Relaxed structures: Rh(001) on Al-ended LiAlO2(101) (γ-LiAlO2 structure)

The metal film is strained to fit the substrate, and the learned potential PET-MAD placed it. DFT then relaxed the substrate's upper half and the film's two nearest planes, with the rest of the film rigid.

The interface (12 Al, 12 Li, 24 O and 24 Rh atoms), relaxed in r2SCAN+rVV10:
72
Lattice="0 -5.1427 0 8.0807 0 0 0 0 30.1681" pbc="T T F"
Li 1.503 -2.562 5.5
O 0.414 -3.87 6.081
Li 0.271 -0.589 6.254
O 2.056 -1.148 6.477
Li 2.047 -4.483 6.793
Li 5.678 -0.898 7.146
O 5.776 -4.098 7.212
Al 7.399 -3.447 7.369
O 7.33 -1.665 7.586
O 3.009 -3.438 7.983
Al 2.741 -1.69 7.975
Al 4.511 -4.228 8.41
O 4.24 -0.852 8.418
O 8.052 -4.273 8.824
Al 8.032 -0.891 9.026
O 1.565 -1.52 9.306
Li 1.597 -3.51 9.478
O 5.033 -3.651 9.987
Li 5.18 -1.602 9.969
Li 6.842 -4.16 10.406
O 6.989 -1.081 10.438
Li 2.348 -0.959 10.96
O 2.381 -4.075 11.124
Al 4.003 -3.472 11.402
O 4.01 -1.713 11.587
O 7.753 -3.44 11.979
Al 7.568 -1.683 11.983
Al 1.164 -4.258 12.401
O 0.98 -0.872 12.422
O 4.704 -4.282 12.789
Al 4.741 -0.893 12.947
O 6.362 -1.481 13.261
Li 6.328 -3.513 13.487
Li 1.957 -1.642 13.888
O 1.696 -3.679 13.983
Li 3.505 -4.257 14.449
O 3.755 -1.132 14.376
Li 7.139 -0.906 14.917
O 7.132 -4.061 15.214
Al 0.655 -3.382 15.383
O 0.704 -1.625 15.483
O 4.509 -3.502 15.855
Al 4.335 -1.781 15.894
Al 5.908 -4.318 16.48
O 5.802 -0.966 16.476
O 1.322 -4.166 16.812
Al 1.393 -0.786 16.84
O 3.063 -1.253 16.953
Rh 6.012 -1.323 18.695
Rh 0.521 -3.922 18.786
Rh 3.301 -3.922 18.921
Rh 5.981 -3.9 18.94
Rh 3.254 -1.362 18.943
Rh 0.569 -1.361 19.037
Rh 1.927 -2.646 20.813
Rh 4.631 -2.627 20.782
Rh 7.291 -2.64 20.785
Rh 1.925 -0.062 20.819
Rh 4.631 -0.062 20.776
Rh 7.3 -0.056 20.78
Rh 0.573 -3.922 22.728
Rh 3.267 -3.922 22.728
Rh 5.961 -3.922 22.728
Rh 0.573 -1.351 22.728
Rh 3.267 -1.351 22.728
Rh 5.961 -1.351 22.728
Rh 1.92 -2.636 24.622
Rh 4.614 -2.636 24.622
Rh 7.307 -2.636 24.622
Rh 1.92 -0.065 24.622
Rh 4.614 -0.065 24.622
Rh 7.307 -0.065 24.622

The substrate's slab alone (12 Al, 12 Li and 24 O atoms), relaxed in r2SCAN+rVV10:
48
Lattice="0 -5.1427 0 8.0807 0 0 0 0 30.1681" pbc="T T F"
Li 1.503 -2.562 5.5
O 0.414 -3.87 6.081
Li 0.271 -0.589 6.254
O 2.056 -1.148 6.477
Li 2.047 -4.483 6.793
Li 5.678 -0.898 7.146
O 5.776 -4.098 7.212
Al 7.399 -3.447 7.369
O 7.33 -1.665 7.586
O 3.009 -3.438 7.983
Al 2.741 -1.69 7.975
Al 4.511 -4.228 8.41
O 4.24 -0.852 8.418
O 8.052 -4.273 8.824
Al 8.032 -0.891 9.026
O 1.565 -1.52 9.306
Li 1.597 -3.51 9.478
O 5.033 -3.651 9.987
Li 5.18 -1.602 9.969
Li 6.842 -4.16 10.406
O 6.989 -1.081 10.438
Li 2.348 -0.959 10.96
O 2.381 -4.075 11.124
Al 4.003 -3.472 11.402
O 3.991 -1.72 11.629
O 7.775 -3.423 11.932
Al 7.569 -1.668 11.978
Al 1.169 -4.248 12.402
O 0.973 -0.861 12.439
O 4.701 -4.293 12.793
Al 4.706 -0.908 13.013
O 6.344 -1.497 13.233
Li 6.369 -3.508 13.306
Li 1.958 -1.656 13.902
O 1.732 -3.662 13.962
Li 3.501 -4.169 14.427
O 3.714 -1.073 14.468
Li 7.187 -1.106 14.92
O 7.16 -3.978 14.961
Al 0.703 -3.452 15.397
O 0.769 -1.704 15.572
O 4.499 -3.416 15.889
Al 5.865 -4.377 15.993
Al 4.282 -1.693 16.067
O 5.838 -0.895 16.306
Al 1.638 -0.751 16.726
O 1.091 -4.312 16.825
O 3.112 -1.314 17.259

The substrate's slab alone (12 Al, 12 Li and 24 O atoms), relaxed in r2SCAN+rVV10:
48
Lattice="0 -5.1427 0 8.0807 0 0 0 0 30.1681" pbc="T T F"
Li 1.503 -2.562 5.5
O 0.414 -3.87 6.081
Li 0.271 -0.589 6.254
O 2.056 -1.148 6.477
Li 2.047 -4.483 6.793
Li 5.678 -0.898 7.146
O 5.776 -4.098 7.212
Al 7.399 -3.447 7.369
O 7.33 -1.665 7.586
O 3.009 -3.438 7.983
Al 2.741 -1.69 7.975
Al 4.511 -4.228 8.41
O 4.24 -0.852 8.418
O 8.052 -4.273 8.824
Al 8.032 -0.891 9.026
O 1.565 -1.52 9.306
Li 1.597 -3.51 9.478
O 5.033 -3.651 9.987
Li 5.18 -1.602 9.969
Li 6.842 -4.16 10.406
O 6.989 -1.081 10.438
Li 2.348 -0.959 10.96
O 2.381 -4.075 11.124
Al 4.003 -3.472 11.402
O 3.99 -1.72 11.621
O 7.775 -3.423 11.936
Al 7.569 -1.664 11.98
Al 1.17 -4.252 12.404
O 0.979 -0.864 12.426
O 4.696 -4.294 12.797
Al 4.698 -0.911 13.009
O 6.336 -1.492 13.226
Li 6.371 -3.526 13.283
Li 1.936 -1.641 13.913
O 1.721 -3.681 13.975
Li 3.493 -4.178 14.426
O 3.705 -1.085 14.46
O 7.117 -3.696 15.026
Li 7.044 -1.596 15.017
Al 0.731 -3.441 15.425
O 0.801 -1.691 15.58
O 4.474 -3.432 15.897
Al 5.866 -4.376 15.96
Al 4.266 -1.702 16.061
O 5.831 -0.893 16.266
Al 1.644 -0.741 16.745
O 1.067 -4.312 16.853
O 3.125 -1.293 17.269

The strained film alone (24 Rh atoms), relaxed in r2SCAN+rVV10:
24
Lattice="0 -5.1427 0 8.0807 0 0 0 0 30.1681" pbc="T T F"
Rh 0.838 -4.562 19.42
Rh 3.532 -4.562 19.42
Rh 6.226 -4.562 19.42
Rh 0.838 -1.991 19.42
Rh 3.532 -1.991 19.42
Rh 6.226 -1.991 19.42
Rh 2.182 -3.276 21.294
Rh 4.875 -3.276 21.294
Rh 7.569 -3.276 21.294
Rh 2.182 -0.705 21.294
Rh 4.875 -0.705 21.294
Rh 7.569 -0.705 21.294
Rh 0.833 -4.561 23.218
Rh 3.527 -4.561 23.218
Rh 6.22 -4.561 23.218
Rh 0.833 -1.99 23.218
Rh 3.527 -1.99 23.218
Rh 6.22 -1.99 23.218
Rh 2.18 -3.276 25.112
Rh 4.874 -3.276 25.112
Rh 7.567 -3.276 25.112
Rh 2.18 -0.704 25.112
Rh 4.874 -0.704 25.112
Rh 7.567 -0.704 25.112
